Relaxed point defects in Ga3CuIr (P3m1)

Each is one defect in a periodic cell, named by the atoms that it adds and removes. Nearby atoms may have rearranged, and its site needn't be the most stable one. Unless it was free, the lattice is the bulk crystal's, which may come from another functional.

One interstitial He atom (Cu3Ga9HeIr3), relaxed in r2SCAN with the lattice free:
16
Lattice="0 -7.3944 0 6.4037 11.0916 0 -8.5383 -14.7888 5.0009" pbc="T T T"
Cu -0.009 -5.062 0.744
Cu 2.132 -1.345 0.744
Cu 4.281 2.337 0.744
Ga -2.058 -6.249 1.855
Ga -0.07 -2.541 1.855
Ga 2.129 1.023 1.855
He 2.135 3.573 2.177
Ga -4.258 -12.454 3.193
Ga -2.144 -8.757 3.193
Ga 0 -5.042 3.193
Ir -6.398 -13.676 4.367
Ir -4.276 -9.981 4.367
Ir -2.133 -6.294 4.367
Ga -6.403 -11.216 4.639
Ga -2.134 -3.821 4.722
Ga -4.269 -7.519 4.785
